Relaxed structures: Pd(001) on LiF(001) (rock salt structure)

The metal film is strained to fit the substrate, and the learned potential PET-MAD placed it. DFT then relaxed the substrate's upper half and the film's two nearest planes, with the rest of the film rigid.

The substrate's slab alone (45 F and 45 Li atoms), relaxed in r2SCAN+rVV10:
90
Lattice="8.4285 0 0 0 8.4285 0 0 0 27.8472" pbc="T T F"
F 1.404 1.407 5.5
F 4.214 1.407 5.5
F 7.023 1.407 5.5
F 1.404 4.216 5.5
F 4.214 4.216 5.5
F 7.023 4.216 5.5
F 1.404 7.026 5.5
F 4.214 7.026 5.5
F 7.023 7.026 5.5
Li 0 0.003 5.559
Li 2.81 0.003 5.559
Li 5.619 0.003 5.559
Li 0 2.812 5.559
Li 2.81 2.812 5.559
Li 5.619 2.812 5.559
Li 0 5.622 5.559
Li 2.81 5.622 5.559
Li 5.619 5.622 5.559
F 0 0.002 7.512
F 2.81 0.002 7.512
F 5.619 0.002 7.512
Li 1.405 1.407 7.5
Li 4.215 1.407 7.5
Li 7.024 1.407 7.5
F 0 2.812 7.512
F 2.81 2.812 7.512
F 5.619 2.812 7.512
Li 1.405 4.216 7.5
Li 4.215 4.216 7.5
Li 7.024 4.216 7.5
F 0 5.621 7.512
F 2.81 5.621 7.512
F 5.619 5.621 7.512
Li 1.405 7.026 7.5
Li 4.215 7.026 7.5
Li 7.024 7.026 7.5
Li 0 0 9.497
Li 2.809 0 9.497
Li 5.619 0 9.497
F 1.405 1.405 9.497
F 4.214 1.405 9.497
F 7.024 1.405 9.497
Li 0 2.809 9.497
Li 2.809 2.809 9.497
Li 5.619 2.809 9.497
F 1.405 4.214 9.497
F 4.214 4.214 9.497
F 7.024 4.214 9.497
Li 0 5.619 9.497
Li 2.809 5.619 9.497
Li 5.619 5.619 9.497
F 1.405 7.024 9.497
F 4.214 7.024 9.497
F 7.024 7.024 9.497
Li 1.402 1.402 11.489
Li 4.212 1.402 11.489
Li 7.021 1.402 11.489
F 2.807 2.807 11.477
F 5.616 2.807 11.477
F 8.426 2.807 11.477
Li 1.402 4.211 11.489
Li 4.212 4.211 11.489
Li 7.021 4.211 11.489
F 2.807 5.616 11.477
F 5.616 5.616 11.477
F 8.426 5.616 11.477
Li 1.402 7.021 11.489
Li 4.212 7.021 11.489
Li 7.021 7.021 11.489
F 2.807 8.426 11.477
F 5.616 8.426 11.477
F 8.426 8.426 11.477
Li 2.805 2.808 13.426
Li 5.615 2.808 13.426
Li 8.424 2.808 13.426
Li 2.805 5.617 13.426
Li 5.615 5.617 13.426
Li 8.424 5.617 13.426
Li 2.805 8.427 13.426
Li 5.615 8.427 13.426
Li 8.424 8.427 13.426
F 1.403 1.398 13.485
F 4.212 1.398 13.485
F 7.022 1.398 13.485
F 1.403 4.208 13.485
F 4.212 4.208 13.485
F 7.022 4.208 13.485
F 1.403 7.017 13.485
F 4.212 7.017 13.485
F 7.022 7.017 13.485

The strained film alone (40 Pd atoms), relaxed in r2SCAN+rVV10:
40
Lattice="8.4285 0 0 0 8.4285 0 0 0 27.8472" pbc="T T F"
Pd 4.56 0.14 15.55
Pd 7.088 0.983 15.55
Pd 1.189 1.826 15.55
Pd 3.717 2.669 15.55
Pd 6.246 3.511 15.55
Pd 0.346 4.354 15.55
Pd 2.874 5.197 15.55
Pd 5.403 6.04 15.55
Pd 7.931 6.883 15.55
Pd 2.031 7.726 15.55
Pd 0.346 0.139 17.581
Pd 2.874 0.982 17.581
Pd 5.403 1.825 17.581
Pd 7.931 2.667 17.581
Pd 2.031 3.51 17.581
Pd 4.56 4.353 17.581
Pd 7.089 5.196 17.581
Pd 1.189 6.039 17.581
Pd 3.717 6.882 17.581
Pd 6.246 7.725 17.581
Pd 4.56 0.139 19.638
Pd 7.088 0.982 19.638
Pd 1.188 1.825 19.638
Pd 3.717 2.668 19.638
Pd 6.245 3.511 19.638
Pd 0.345 4.354 19.638
Pd 2.874 5.196 19.638
Pd 5.402 6.039 19.638
Pd 7.931 6.882 19.638
Pd 2.031 7.725 19.638
Pd 0.345 0.139 21.584
Pd 2.874 0.982 21.584
Pd 5.402 1.825 21.584
Pd 7.931 2.668 21.584
Pd 2.031 3.511 21.584
Pd 4.56 4.354 21.584
Pd 7.088 5.196 21.584
Pd 1.188 6.039 21.584
Pd 3.717 6.882 21.584
Pd 6.245 7.725 21.584
